Relaxed point defects in GaBeSiN3 (P21)

Each is one defect in a periodic cell, named by the atoms that it adds and removes. Nearby atoms may have rearranged, and its site needn't be the most stable one. Unless it was free, the lattice is the bulk crystal's, which may come from another functional.

N in place of one Si atom (Be16Ga16N49Si15, charge -3), loosely relaxed in r2SCAN:
96
Lattice="0 9.6959 0 -4.4638 4.8479 -7.7482 -7.4422 4.8479 7.7464" pbc="T T T"
Ga -4.458 7.292 -6.86
N -4.487 9.22 -6.79
Ga -4.4 12.185 -6.85
N -4.596 14.084 -6.751
Si -5.938 9.742 -5.968
N -5.965 6.636 -5.894
N -5.933 11.472 -5.908
Si -5.987 14.592 -5.931
N -2.953 4.181 -4.288
Be -5.946 7.258 -4.28
N -5.967 9.107 -4.337
N -2.928 9.057 -4.283
Be -5.938 12.102 -4.283
Si -2.963 12.115 -4.263
N -5.971 13.959 -4.299
Si -2.967 7.277 -4.242
Be -4.437 4.819 -3.483
Si -7.426 9.675 -3.513
Be -4.438 9.684 -3.498
N -7.46 11.455 -3.481
Si -7.42 14.522 -3.477
N -7.453 16.306 -3.473
N -4.433 6.676 -3.444
N -4.43 11.529 -3.44
N -1.473 4.236 -1.958
Be -1.465 2.493 -1.851
N -4.464 4.193 -1.853
N -7.415 9.027 -1.92
N -4.434 9.033 -1.924
N -1.461 9.084 -1.873
N -7.408 13.885 -1.876
Be -7.421 7.276 -1.816
Si -4.469 7.304 -1.81
Be -1.48 7.341 -1.803
Be -7.42 12.145 -1.813
Si -4.474 12.154 -1.804
Ga -2.933 4.888 -0.956
N -5.918 6.769 -0.988
N -3.006 6.821 -0.962
Ga -8.928 9.697 -0.952
N -8.927 11.645 -0.977
N -5.934 11.631 -1.007
N -3.006 11.657 -0.975
N -8.922 16.458 -0.996
Ga -5.932 9.686 -0.912
Ga -2.971 9.717 -0.895
Ga -8.899 14.55 -0.88
Ga -5.944 14.533 -0.838
N -9.533 9.064 0.619
Ga -3.004 2.473 0.895
N -2.937 4.396 0.94
Ga -3 7.304 0.914
Ga -8.936 7.381 0.893
Ga -5.963 7.44 0.905
N -5.735 9.26 0.853
N -2.938 9.228 0.977
Ga -6.033 11.844 0.964
Ga -8.911 12.032 0.952
N -5.999 13.95 1.012
N -8.886 14.015 0.978
Be -4.488 4.852 1.804
N -7.431 6.628 1.83
Be -10.475 9.706 1.771
Be -4.455 9.71 1.773
Be -10.405 14.563 1.812
Si -7.434 14.571 1.793
N -4.491 6.603 1.883
N -10.457 11.475 1.906
N -4.439 11.465 1.902
N -10.417 16.275 1.902
N -7.517 11.35 2.097
N -7.988 9.975 2.412
N -4.402 4.188 3.44
Be -7.386 7.328 3.43
N -7.474 13.984 3.433
Si -4.451 7.257 3.481
N -4.377 9.028 3.474
Si -4.447 12.102 3.493
N -7.296 9.129 3.559
Be -7.454 12.162 3.561
Si -8.854 9.764 4.068
Be -5.958 4.844 4.221
N -8.955 6.637 4.276
N -5.903 6.688 4.303
Be -5.892 9.696 4.267
N -8.983 11.545 4.346
N -5.888 11.535 4.319
Si -8.92 14.557 4.262
N -5.97 4.2 5.753
Si -5.928 7.306 5.942
N -5.923 9.035 5.908
Si -5.913 12.175 5.941
N -7.393 6.795 6.755
Ga -7.448 9.734 6.799
N -7.389 11.668 6.759
Ga -7.374 14.543 6.875

N in place of one Si atom (Be16Ga16N49Si15, charge -5), loosely relaxed in r2SCAN:
96
Lattice="0 9.6959 0 -4.4638 4.8479 -7.7482 -7.4422 4.8479 7.7464" pbc="T T T"
Ga -4.439 7.319 -6.912
Ga -4.417 12.171 -6.858
N -4.529 14.084 -6.768
N -4.505 9.236 -6.744
Si -5.954 9.739 -5.957
N -5.947 6.64 -5.917
N -5.947 11.476 -5.919
Si -5.938 14.598 -5.944
N -2.865 4.18 -4.307
Be -5.947 7.243 -4.292
N -2.955 9.032 -4.3
N -5.981 9.105 -4.332
Be -5.948 12.106 -4.291
Si -2.948 12.119 -4.275
N -5.975 13.96 -4.316
Si -2.958 7.246 -4.248
Be -4.397 4.826 -3.489
N -4.448 6.669 -3.452
Si -7.435 9.681 -3.51
Be -4.446 9.676 -3.519
N -7.439 11.461 -3.508
N -4.445 11.549 -3.466
Si -7.468 14.517 -3.508
N -7.463 16.301 -3.489
Be -1.486 2.522 -1.868
N -4.483 4.196 -1.867
N -1.527 4.27 -1.882
N -7.44 9.042 -1.923
N -4.463 9.046 -1.949
N -1.492 9.057 -1.865
N -7.429 13.899 -1.9
Be -7.449 7.299 -1.813
Si -4.493 7.317 -1.824
Be -1.501 7.328 -1.819
Be -7.502 12.154 -1.815
Si -4.498 12.157 -1.823
N -10.37 13.939 -1.525
N -8.995 11.691 -1.057
N -5.942 6.776 -1.006
N -3.046 6.839 -0.958
N -5.956 11.65 -1.017
N -3.049 11.656 -0.979
N -8.914 16.5 -0.963
Ga -2.971 4.912 -0.943
Ga -5.967 9.705 -0.913
Ga -2.998 9.724 -0.918
Ga -8.961 9.782 -0.942
Ga -5.968 14.549 -0.872
Ga -8.866 14.58 -0.805
N -9.212 9.23 0.778
N -5.652 9.202 0.804
Ga -3.001 2.465 0.885
Ga -3.012 7.325 0.906
Ga -8.903 7.444 0.916
Ga -5.968 7.407 0.912
Ga -8.932 12.002 0.861
Ga -6.027 11.957 0.943
N -2.954 4.39 0.956
N -2.886 9.242 0.951
N -8.864 14.013 1.033
N -5.981 13.988 0.997
Be -4.428 9.705 1.731
Be -4.481 4.855 1.801
N -7.43 6.599 1.835
Be -10.394 9.72 1.765
Be -10.392 14.562 1.804
Si -7.429 14.55 1.825
N -4.476 6.584 1.858
N -10.465 11.479 1.888
N -4.452 11.463 1.889
N -10.409 16.299 1.876
N -7.508 11.508 2.029
N -7.492 10.23 2.731
N -4.391 4.178 3.429
N -4.403 8.994 3.405
Be -7.393 7.088 3.51
Si -4.456 7.214 3.465
Si -4.459 12.102 3.495
N -7.469 13.994 3.476
Be -6.229 9.673 3.647
Be -7.465 12.136 3.554
Si -8.619 9.674 4.041
N -7.255 8.498 4.199
Be -5.925 4.802 4.278
N -5.814 6.516 4.279
N -5.88 11.603 4.313
Si -8.956 14.502 4.262
N -9.039 16.233 4.292
N -9.006 11.551 4.355
Si -6.169 7.518 5.702
N -5.975 4.178 5.834
Si -5.915 12.146 5.941
N -7.479 6.805 6.708
Ga -7.485 9.758 6.836
N -7.411 11.686 6.764
Ga -7.415 14.581 6.834

N in place of one Si atom (Be16Ga16N49Si15, charge -2, atomic moments summing to 0.8 μB), loosely relaxed in r2SCAN:
96
Lattice="0 9.6959 0 -4.4638 4.8479 -7.7482 -7.4422 4.8479 7.7464" pbc="T T T"
Ga -4.456 7.301 -6.863
Ga -4.436 12.151 -6.856
N -4.489 9.227 -6.791
N -4.524 14.07 -6.769
Si -5.946 9.735 -5.963
N -5.949 6.624 -5.901
N -5.944 11.467 -5.904
Si -5.946 14.581 -5.944
N -2.957 4.185 -4.292
Be -5.947 7.253 -4.282
N -5.973 9.103 -4.334
N -2.933 9.06 -4.294
Be -5.942 12.101 -4.281
Si -2.97 12.115 -4.266
N -5.962 13.954 -4.31
Si -2.978 7.282 -4.247
Be -4.448 4.822 -3.48
Si -7.429 9.676 -3.506
Be -4.448 9.683 -3.498
N -7.465 11.456 -3.479
Si -7.418 14.521 -3.489
N -7.458 16.305 -3.472
N -4.437 6.675 -3.447
N -4.432 11.529 -3.445
N -1.477 4.229 -1.955
Be -1.475 2.486 -1.853
N -4.468 4.19 -1.855
N -7.418 9.028 -1.913
N -4.441 9.028 -1.926
N -1.475 9.078 -1.884
N -7.415 13.888 -1.884
Be -7.423 7.28 -1.816
Si -4.475 7.299 -1.813
Be -1.495 7.336 -1.804
Be -7.424 12.147 -1.818
Si -4.478 12.152 -1.805
N -5.924 6.764 -0.99
N -3.011 6.814 -0.965
N -5.939 11.627 -1.006
N -8.941 11.654 -0.976
N -3.007 11.653 -0.981
N -8.944 16.472 -0.983
Ga -2.947 4.881 -0.943
Ga -8.904 9.711 -0.922
Ga -5.933 9.679 -0.905
Ga -2.983 9.714 -0.9
Ga -8.908 14.552 -0.896
Ga -5.95 14.529 -0.841
N -9.22 9.167 0.802
Ga -2.994 2.457 0.892
N -2.938 4.382 0.944
Ga -3.007 7.299 0.91
Ga -8.924 7.354 0.899
Ga -5.954 7.427 0.898
N -5.731 9.252 0.865
Ga -8.929 12.061 0.937
N -2.904 9.22 0.966
Ga -6.006 11.855 0.95
N -6 13.936 1.012
N -8.889 14.025 0.973
Be -4.489 4.844 1.809
N -7.424 6.612 1.827
Be -10.446 9.714 1.779
Be -4.438 9.703 1.772
Be -10.409 14.571 1.805
Si -7.428 14.561 1.794
N -4.491 6.593 1.882
N -10.455 11.477 1.901
N -4.432 11.459 1.904
N -10.42 16.295 1.885
N -7.515 11.349 2.06
N -8.02 10.044 2.451
Be -7.403 7.294 3.415
N -7.47 13.973 3.442
N -4.413 4.188 3.457
Si -4.452 7.251 3.478
N -4.382 9.025 3.466
N -7.341 9.169 3.479
Si -4.445 12.104 3.492
Be -7.455 12.161 3.563
Si -8.904 9.758 4.118
Be -5.889 9.701 4.232
Be -5.95 4.838 4.254
N -8.955 6.636 4.263
N -5.916 6.691 4.299
N -8.99 11.54 4.34
N -5.898 11.542 4.313
Si -8.929 14.553 4.252
N -5.96 4.2 5.835
Si -5.938 7.312 5.934
N -5.94 9.044 5.877
Si -5.93 12.164 5.94
N -7.405 6.806 6.747
Ga -7.453 9.73 6.802
N -7.404 11.662 6.753
Ga -7.423 14.565 6.854

N in place of one Si atom (Be16Ga16N49Si15, charge -4, atomic moments summing to 0.7 μB), loosely relaxed in r2SCAN:
96
Lattice="0 9.6959 0 -4.4638 4.8479 -7.7482 -7.4422 4.8479 7.7464" pbc="T T T"
Ga -4.459 7.309 -6.883
Ga -4.427 12.143 -6.862
N -4.507 9.228 -6.763
N -4.529 14.062 -6.763
Si -5.956 9.735 -5.959
N -5.952 6.626 -5.904
N -5.953 11.47 -5.913
Si -5.944 14.582 -5.94
N -2.915 4.195 -4.312
Be -5.954 7.244 -4.281
N -2.953 9.031 -4.299
N -5.985 9.106 -4.329
Be -5.952 12.107 -4.288
Si -2.955 12.121 -4.268
N -5.987 13.955 -4.311
Si -2.972 7.251 -4.246
Be -4.419 4.826 -3.491
Si -7.438 9.685 -3.502
Be -4.451 9.677 -3.509
N -7.453 11.467 -3.488
N -4.443 11.545 -3.463
Si -7.476 14.52 -3.509
N -7.473 16.305 -3.483
N -4.45 6.672 -3.448
Be -1.457 2.509 -1.877
N -4.479 4.196 -1.866
N -1.517 4.243 -1.92
N -7.426 9.038 -1.913
N -4.458 9.043 -1.935
N -1.488 9.039 -1.871
N -7.432 13.891 -1.9
Be -7.441 7.294 -1.815
Si -4.49 7.313 -1.816
Be -1.503 7.308 -1.815
Be -7.445 12.145 -1.82
Si -4.478 12.158 -1.826
N -5.942 6.785 -1
N -3.04 6.823 -0.958
N -8.927 11.623 -0.992
N -5.937 11.647 -1.021
N -3.031 11.652 -0.975
N -8.93 16.489 -0.969
Ga -2.953 4.893 -0.949
Ga -8.921 9.694 -0.882
Ga -5.952 9.698 -0.891
Ga -2.989 9.72 -0.917
Ga -8.905 14.575 -0.861
Ga -5.965 14.565 -0.884
N -5.691 9.214 0.845
Ga -2.991 2.465 0.888
Ga -3.021 7.314 0.913
Ga -8.905 7.404 0.94
Ga -5.979 7.41 0.929
N -9.166 9.205 0.851
N -2.892 9.234 0.95
Ga -5.963 12.031 0.897
Ga -8.968 12.079 0.882
N -2.954 4.39 0.954
N -8.882 14.043 1
N -5.975 14.016 0.984
Be -4.428 9.707 1.729
Be -4.483 4.871 1.805
Be -10.411 9.702 1.762
Be -10.405 14.569 1.804
Si -7.432 14.559 1.81
N -7.428 6.587 1.853
N -4.489 6.593 1.884
N -10.462 11.474 1.891
N -4.45 11.473 1.889
N -7.483 11.609 1.92
N -10.418 16.292 1.888
N -7.49 10.427 2.675
N -4.404 4.19 3.444
N -4.417 9.015 3.403
Si -4.472 7.24 3.486
Si -4.463 12.111 3.495
Be -7.456 12.192 3.548
N -7.471 13.996 3.467
Be -7.414 7.119 3.564
Be -6.235 9.714 3.565
N -7.389 8.636 3.89
Si -8.721 9.698 4.005
Be -5.925 4.819 4.293
N -5.838 6.569 4.347
N -9 11.538 4.339
N -5.905 11.608 4.301
Si -8.957 14.508 4.264
N -9.029 16.241 4.304
N -5.963 4.176 5.857
Si -5.946 7.311 5.939
Si -5.925 12.142 5.938
N -5.916 8.972 6.136
N -7.429 6.765 6.743
Ga -7.465 9.703 6.787
N -7.406 11.645 6.754
Ga -7.426 14.542 6.851

Be in place of one N atom (Be17Ga16N47Si16, charge +1), loosely relaxed in r2SCAN:
96
Lattice="0 9.6959 0 -4.4638 4.8479 -7.7482 -7.4422 4.8479 7.7464" pbc="T T T"
Ga -4.026 7.335 -6.926
Ga -4.449 12.092 -6.883
N -4.463 14.057 -6.753
N -4.456 9.23 -6.749
Si -5.967 14.504 -5.971
N -5.797 6.577 -5.853
Si -5.92 9.712 -5.941
N -5.932 11.457 -5.902
Be -4.524 6.274 -4.887
N -2.957 4.172 -4.26
N -5.989 9.11 -4.297
N -2.922 9.059 -4.267
Be -5.947 12.067 -4.275
N -5.963 13.95 -4.313
Si -2.951 7.303 -4.187
Be -6.115 7.369 -4.183
Si -2.968 12.061 -4.238
Si -7.456 9.699 -3.491
Be -4.469 9.673 -3.456
N -7.452 11.47 -3.512
Si -7.446 14.537 -3.499
N -7.503 16.325 -3.477
Be -4.474 4.664 -3.381
N -4.43 11.516 -3.421
N -4.543 6.669 -3.344
N -1.481 4.2 -1.887
N -7.436 9.048 -1.889
N -1.47 9.039 -1.88
Be -7.419 12.154 -1.86
N -7.412 13.908 -1.903
Be -1.463 2.454 -1.821
N -4.464 4.163 -1.805
Be -7.461 7.315 -1.803
Be -1.482 7.305 -1.806
N -4.477 9.034 -1.841
Si -4.456 12.125 -1.773
Si -4.508 7.307 -1.74
N -8.895 11.652 -1.115
N -3.019 6.794 -0.971
N -5.928 11.637 -0.992
N -2.977 11.637 -0.955
N -8.972 16.508 -0.997
Ga -2.954 4.863 -0.887
N -5.964 6.802 -0.944
Ga -8.929 9.745 -0.929
Ga -5.977 9.724 -0.886
Ga -2.961 9.716 -0.921
Ga -8.912 14.574 -0.93
Ga -5.967 14.567 -0.869
Ga -9.068 12.18 0.775
Ga -2.915 2.439 0.913
Ga -8.922 7.269 0.877
Ga -5.958 7.319 0.921
Ga -2.981 7.275 0.902
Ga -5.98 12.14 0.888
N -8.866 14.135 0.944
N -2.915 4.359 0.982
N -8.942 9.233 0.97
N -6.003 9.249 1
N -2.947 9.221 0.957
N -5.964 14.065 0.998
Be -4.466 4.872 1.816
Be -10.407 9.407 1.813
Be -4.486 9.741 1.818
Si -7.476 9.759 1.804
N -7.539 11.495 1.813
Be -10.387 14.589 1.798
Si -7.427 14.587 1.802
N -7.439 6.632 1.86
N -4.468 6.623 1.865
N -4.453 11.482 1.867
N -10.418 16.335 1.885
N -7.488 9.119 3.428
Be -7.46 12.126 3.442
N -7.466 13.957 3.433
N -4.43 4.202 3.461
Be -7.439 7.264 3.461
Si -4.452 7.262 3.469
N -4.418 9.048 3.451
Si -4.487 12.122 3.475
N -5.922 6.686 4.248
Be -5.953 4.843 4.254
Si -8.927 9.681 4.261
Be -5.958 9.69 4.256
N -8.962 11.465 4.281
N -5.944 11.536 4.275
Si -8.903 14.538 4.262
N -8.959 16.31 4.277
N -5.962 4.197 5.875
Si -5.934 7.303 5.875
N -5.949 9.046 5.865
Si -5.968 12.16 5.914
N -7.414 6.798 6.681
N -7.424 11.632 6.74
Ga -7.435 9.695 6.848
Ga -7.435 14.593 6.834

Be in place of one N atom (Be17Ga16N47Si16, charge +3), loosely relaxed in r2SCAN:
96
Lattice="0 9.6959 0 -4.4638 4.8479 -7.7482 -7.4422 4.8479 7.7464" pbc="T T T"
Ga -4.33 7.364 -6.902
Ga -4.465 12.088 -6.881
N -4.463 9.249 -6.753
N -4.473 14.069 -6.735
Si -6.013 14.469 -5.989
N -5.838 6.568 -5.854
Si -5.948 9.734 -5.937
N -5.952 11.47 -5.899
Be -4.549 6.101 -4.955
N -2.961 4.196 -4.287
N -5.993 9.12 -4.304
N -2.912 9.115 -4.276
Be -5.96 12.065 -4.264
N -5.96 13.969 -4.317
Be -6.107 7.384 -4.227
Si -2.882 7.404 -4.185
Si -2.966 12.064 -4.24
N -4.405 6.723 -3.494
Si -7.465 9.699 -3.484
Be -4.485 9.702 -3.463
N -7.476 11.475 -3.471
Si -7.454 14.541 -3.49
N -7.48 16.328 -3.481
Be -4.46 4.579 -3.4
N -4.432 11.532 -3.428
N -1.482 4.212 -1.898
N -7.436 9.049 -1.885
N -4.471 9.035 -1.874
N -1.468 9.056 -1.883
N -7.423 13.898 -1.893
Be -1.484 2.473 -1.811
N -4.464 4.163 -1.818
Be -7.445 7.313 -1.818
Si -4.472 7.311 -1.794
Be -1.476 7.324 -1.801
Si -4.463 12.125 -1.773
Be -7.415 12.16 -1.825
N -5.927 6.79 -1.011
N -3.003 6.797 -1.004
N -8.974 11.648 -0.97
N -5.931 11.63 -0.985
N -2.981 11.642 -0.958
N -8.96 16.498 -0.99
Ga -2.958 4.867 -0.899
Ga -8.923 9.72 -0.919
Ga -5.966 9.71 -0.892
Ga -2.97 9.72 -0.932
Ga -8.918 14.571 -0.923
Ga -5.965 14.562 -0.881
Ga -2.972 2.452 0.901
Ga -8.908 7.265 0.869
Ga -5.944 7.297 0.887
Ga -3.007 7.262 0.883
N -2.976 9.207 0.94
Ga -5.95 12.14 0.887
Ga -8.924 12.183 0.865
N -2.923 4.367 0.971
N -8.928 9.229 0.973
N -5.995 9.226 0.988
N -8.91 14.09 0.975
N -5.976 14.062 0.989
Be -4.477 4.875 1.824
N -7.433 6.618 1.847
Be -10.385 9.297 1.776
Si -7.45 9.729 1.809
Be -4.496 9.727 1.819
Be -10.401 14.619 1.801
Si -7.423 14.58 1.814
N -4.476 6.617 1.876
N -7.483 11.471 1.85
N -4.457 11.471 1.878
N -10.417 16.354 1.877
N -7.479 9.108 3.432
N -7.458 13.961 3.442
N -4.432 4.201 3.464
Be -7.427 7.272 3.465
Si -4.462 7.266 3.481
N -4.419 9.049 3.455
Be -7.414 12.125 3.468
Si -4.478 12.122 3.485
Si -8.918 9.685 4.245
N -8.948 11.477 4.236
Be -5.941 4.843 4.265
N -8.946 6.642 4.29
N -5.922 6.686 4.293
Be -5.948 9.69 4.261
N -5.93 11.532 4.29
Si -8.878 14.572 4.27
N -5.957 4.199 5.887
Si -5.948 7.32 5.91
N -5.954 9.05 5.879
Si -5.954 12.161 5.921
N -7.425 11.65 6.74
N -7.398 6.802 6.768
Ga -7.44 9.727 6.828
Ga -7.43 14.573 6.843

Be in place of one N atom (Be17Ga16N47Si16, charge +5), loosely relaxed in r2SCAN:
96
Lattice="0 9.6959 0 -4.4638 4.8479 -7.7482 -7.4422 4.8479 7.7464" pbc="T T T"
Ga -4.398 7.33 -6.918
Ga -4.443 12.191 -6.894
N -4.459 14.102 -6.758
N -4.437 9.267 -6.719
Si -5.935 9.872 -5.985
Si -5.933 14.596 -5.999
N -5.933 11.582 -5.917
N -5.875 6.69 -5.794
Be -5.33 7.843 -4.594
N -2.912 4.308 -4.266
Si -2.969 6.468 -4.264
N -5.904 9.313 -4.321
Be -5.992 12.085 -4.279
Si -2.941 12.123 -4.272
N -5.986 14.112 -4.28
Be -5.998 6.135 -4.055
N -4.48 6.846 -3.52
Si -7.453 9.718 -3.488
N -7.46 11.497 -3.475
Be -4.481 4.4 -3.43
N -4.421 11.663 -3.418
Si -7.581 14.454 -3.417
N -7.501 16.222 -3.419
Be -4.781 9.996 -3.27
N -7.394 9.058 -1.904
N -4.439 9.134 -1.91
N -1.468 9.081 -1.923
N -4.444 4.217 -1.811
N -1.451 4.197 -1.835
Be -7.418 7.314 -1.81
Be -1.472 7.321 -1.838
Si -4.454 7.398 -1.816
Be -7.422 12.147 -1.783
N -7.42 13.867 -1.836
Be -1.471 2.502 -1.736
Si -4.436 12.191 -1.71
N -5.895 6.84 -1.021
N -2.993 6.874 -1.022
N -8.941 11.662 -0.962
N -5.905 11.656 -0.972
N -8.939 16.509 -0.969
Ga -2.944 4.942 -0.899
Ga -8.882 9.74 -0.918
Ga -5.963 9.743 -0.856
Ga -2.948 9.788 -0.917
N -2.956 11.696 -0.93
Ga -8.906 14.586 -0.903
Ga -5.949 14.609 -0.88
Ga -2.963 2.517 0.949
Ga -8.872 7.336 0.877
Ga -5.919 7.314 0.877
Ga -2.999 7.357 0.873
Ga -8.883 12.164 0.904
Ga -5.918 12.168 0.91
N -2.896 4.441 0.97
N -8.859 9.243 0.96
N -5.941 9.237 0.99
N -2.918 9.288 0.951
N -8.912 14.1 1.007
N -5.961 14.093 0.984
Be -10.378 14.763 1.454
Be -10.357 9.698 1.671
Be -4.451 4.906 1.804
Si -7.397 9.752 1.803
Be -4.457 9.761 1.808
N -10.405 11.456 1.83
Si -7.409 14.615 1.789
N -7.409 6.642 1.852
N -4.449 6.637 1.862
N -7.411 11.485 1.87
N -4.432 11.492 1.889
N -10.404 16.369 1.875
Be -7.33 7.317 3.423
N -7.409 9.088 3.431
N -7.433 13.958 3.421
N -4.384 4.193 3.458
Si -4.463 7.247 3.469
N -4.456 9.016 3.451
Be -7.393 12.096 3.467
Si -4.439 12.101 3.497
Be -5.834 4.843 4.279
N -8.935 6.692 4.283
N -5.908 6.667 4.303
Si -8.783 9.618 4.319
Be -5.927 9.694 4.267
N -8.931 11.39 4.3
N -5.907 11.536 4.301
Si -8.52 14.747 4.425
N -5.927 4.206 5.883
Si -5.919 7.317 5.931
N -5.936 9.052 5.892
Si -5.926 12.163 5.929
N -7.404 6.801 6.747
N -7.409 11.676 6.745
Ga -7.408 9.756 6.837
Ga -7.376 14.576 6.879

Be in place of one N atom (Be17Ga16N47Si16, charge -1), loosely relaxed in r2SCAN:
96
Lattice="0 9.6959 0 -4.4638 4.8479 -7.7482 -7.4422 4.8479 7.7464" pbc="T T T"
Ga -4.452 7.24 -6.853
Ga -4.399 12.069 -6.876
N -4.633 9.153 -6.758
N -4.473 14.002 -6.759
Si -5.938 14.543 -5.951
N -5.96 6.58 -5.907
Si -6.035 9.709 -5.936
N -5.923 11.445 -5.904
Be -3.389 9.557 -5.708
N -2.921 4.109 -4.299
Be -5.968 7.228 -4.284
N -5.998 9.095 -4.301
Si -2.921 12.02 -4.273
Be -5.947 12.095 -4.283
N -5.973 13.928 -4.324
Si -3.001 7.186 -4.229
N -2.993 8.974 -4.176
Be -4.478 4.791 -3.479
Si -7.448 9.695 -3.48
N -7.461 11.473 -3.478
N -4.415 11.497 -3.46
Si -7.435 14.532 -3.516
N -7.464 16.316 -3.507
N -4.466 6.64 -3.422
Be -4.49 9.651 -3.422
N -4.474 4.189 -1.862
N -1.474 4.186 -1.881
Be -7.431 7.341 -1.86
N -1.471 9.024 -1.874
N -7.426 9.088 -1.878
N -7.42 13.903 -1.928
Be -1.468 2.444 -1.817
Si -4.477 7.289 -1.799
Be -1.476 7.281 -1.818
N -4.483 9.028 -1.826
Be -7.448 12.176 -1.81
Si -4.462 12.154 -1.824
N -8.918 16.61 -1.121
N -5.935 6.802 -0.982
N -3.003 6.791 -0.975
N -3.001 11.645 -0.986
N -5.922 11.663 -1.002
Ga -8.926 14.626 -0.953
Ga -2.969 4.861 -0.912
Ga -5.964 9.748 -0.884
Ga -2.961 9.714 -0.919
Ga -8.924 9.763 -0.872
N -8.954 11.686 -0.946
Ga -5.988 14.565 -0.874
Ga -8.809 7.21 0.808
Ga -2.995 2.435 0.893
Ga -5.892 7.346 0.893
Ga -2.957 7.3 0.892
Ga -5.986 12.161 0.895
N -3.003 4.37 0.969
N -8.906 9.165 0.967
N -2.94 9.222 0.955
N -5.982 9.269 0.987
Ga -9.064 12.416 0.967
N -5.922 14.082 1.008
Be -9.194 14.563 1.068
Be -4.469 4.881 1.816
Be -10.403 9.675 1.81
Be -4.477 9.747 1.81
Si -7.475 9.763 1.789
N -7.503 11.505 1.82
N -10.336 16.078 1.839
N -4.432 6.632 1.879
N -7.313 6.727 1.927
N -10.464 11.389 1.925
N -4.487 11.481 1.869
Si -7.364 14.645 1.871
N -7.471 9.138 3.424
N -4.418 9.051 3.438
Be -7.433 12.118 3.449
N -4.419 4.202 3.477
Be -7.383 7.307 3.49
Si -4.446 7.27 3.485
Si -4.463 12.117 3.476
N -7.39 13.954 3.521
Be -5.964 9.697 4.232
Be -5.933 4.851 4.302
N -5.889 6.685 4.31
Si -8.924 9.655 4.251
N -8.982 11.436 4.291
N -5.933 11.547 4.267
Si -8.897 14.491 4.251
N -8.938 16.275 4.282
N -5.976 9.045 5.788
N -5.953 4.231 5.905
Si -5.928 7.326 5.934
Si -5.941 12.192 5.893
N -7.384 11.623 6.739
N -7.405 6.793 6.754
Ga -7.398 9.687 6.852
Ga -7.44 14.559 6.858

Be in place of one N atom (Be17Ga16N47Si16, charge -3), loosely relaxed in r2SCAN:
96
Lattice="0 9.6959 0 -4.4638 4.8479 -7.7482 -7.4422 4.8479 7.7464" pbc="T T T"
Ga -4.478 12.162 -6.871
Ga -4.382 7.318 -6.837
N -4.495 14.076 -6.793
N -4.587 9.222 -6.736
Si -5.929 14.601 -5.971
N -5.934 6.635 -5.914
Si -5.997 9.742 -5.93
N -5.974 11.476 -5.898
N -5.953 13.958 -4.356
Si -2.981 7.24 -4.258
Be -5.954 7.259 -4.286
N -5.992 9.115 -4.297
Be -5.953 12.11 -4.28
N -2.943 4.208 -4.215
N -3.003 9.024 -4.202
Si -2.998 12.137 -4.212
Be -4.465 4.844 -3.458
Si -7.446 9.688 -3.476
N -7.469 11.462 -3.493
Si -7.418 14.525 -3.55
N -7.458 16.308 -3.518
N -4.453 6.677 -3.428
Be -4.472 9.672 -3.443
N -4.462 11.539 -3.396
N -7.383 13.857 -1.999
N -1.454 4.221 -1.851
N -7.409 9.059 -1.885
N -1.479 9.058 -1.892
Be -1.461 2.476 -1.811
N -4.485 4.212 -1.827
Be -7.442 7.319 -1.847
Si -4.483 7.3 -1.799
Be -1.471 7.31 -1.825
N -4.486 9.039 -1.825
Be -7.461 12.136 -1.825
Si -4.49 12.178 -1.78
N -8.929 16.585 -1.13
N -5.94 6.785 -0.991
N -3.008 6.813 -0.971
N -8.947 11.551 -1.024
N -5.939 11.656 -0.967
N -3.01 11.671 -0.967
Ga -8.889 14.581 -1
Ga -2.965 4.88 -0.893
Ga -8.927 9.639 -0.851
Ga -5.97 9.737 -0.871
Ga -2.963 9.739 -0.929
Ga -6.037 14.543 -0.837
Ga -2.99 2.462 0.91
Ga -5.944 7.302 0.891
Ga -2.989 7.327 0.897
N -2.939 9.253 0.95
Ga -8.938 12.242 0.878
Ga -6.01 12.162 0.927
Be -9.028 14.214 0.91
Ga -8.954 16.54 0.893
N -2.973 4.387 0.983
N -8.911 9.083 0.983
N -5.972 9.221 0.987
N -5.853 14.074 1.043
Be -4.442 4.882 1.821
Be -10.392 9.669 1.821
Si -7.487 9.667 1.791
Be -4.486 9.741 1.8
Si -7.397 14.587 1.836
N -4.449 6.633 1.873
N -7.329 6.682 1.945
N -10.437 11.377 1.926
N -7.456 11.39 1.862
N -4.481 11.474 1.873
Be -10.599 14.636 1.914
N -10.561 16.393 1.969
N -4.415 9.042 3.419
N -7.488 9.105 3.449
Be -7.444 12.1 3.448
N -4.413 4.189 3.486
Be -7.42 7.29 3.486
Si -4.461 7.259 3.477
Si -4.465 12.106 3.482
N -7.403 13.944 3.519
Be -5.973 9.679 4.225
Si -8.922 14.524 4.209
Be -5.95 4.838 4.292
N -5.904 6.674 4.296
Si -8.919 9.694 4.282
N -8.97 11.474 4.299
N -5.936 11.53 4.267
N -8.98 16.316 4.288
N -5.966 9.02 5.766
N -5.971 4.209 5.887
Si -5.912 7.296 5.927
Si -5.947 12.175 5.898
N -7.398 11.64 6.747
N -7.399 6.819 6.758
Ga -7.442 14.592 6.832
Ga -7.342 9.7 6.89
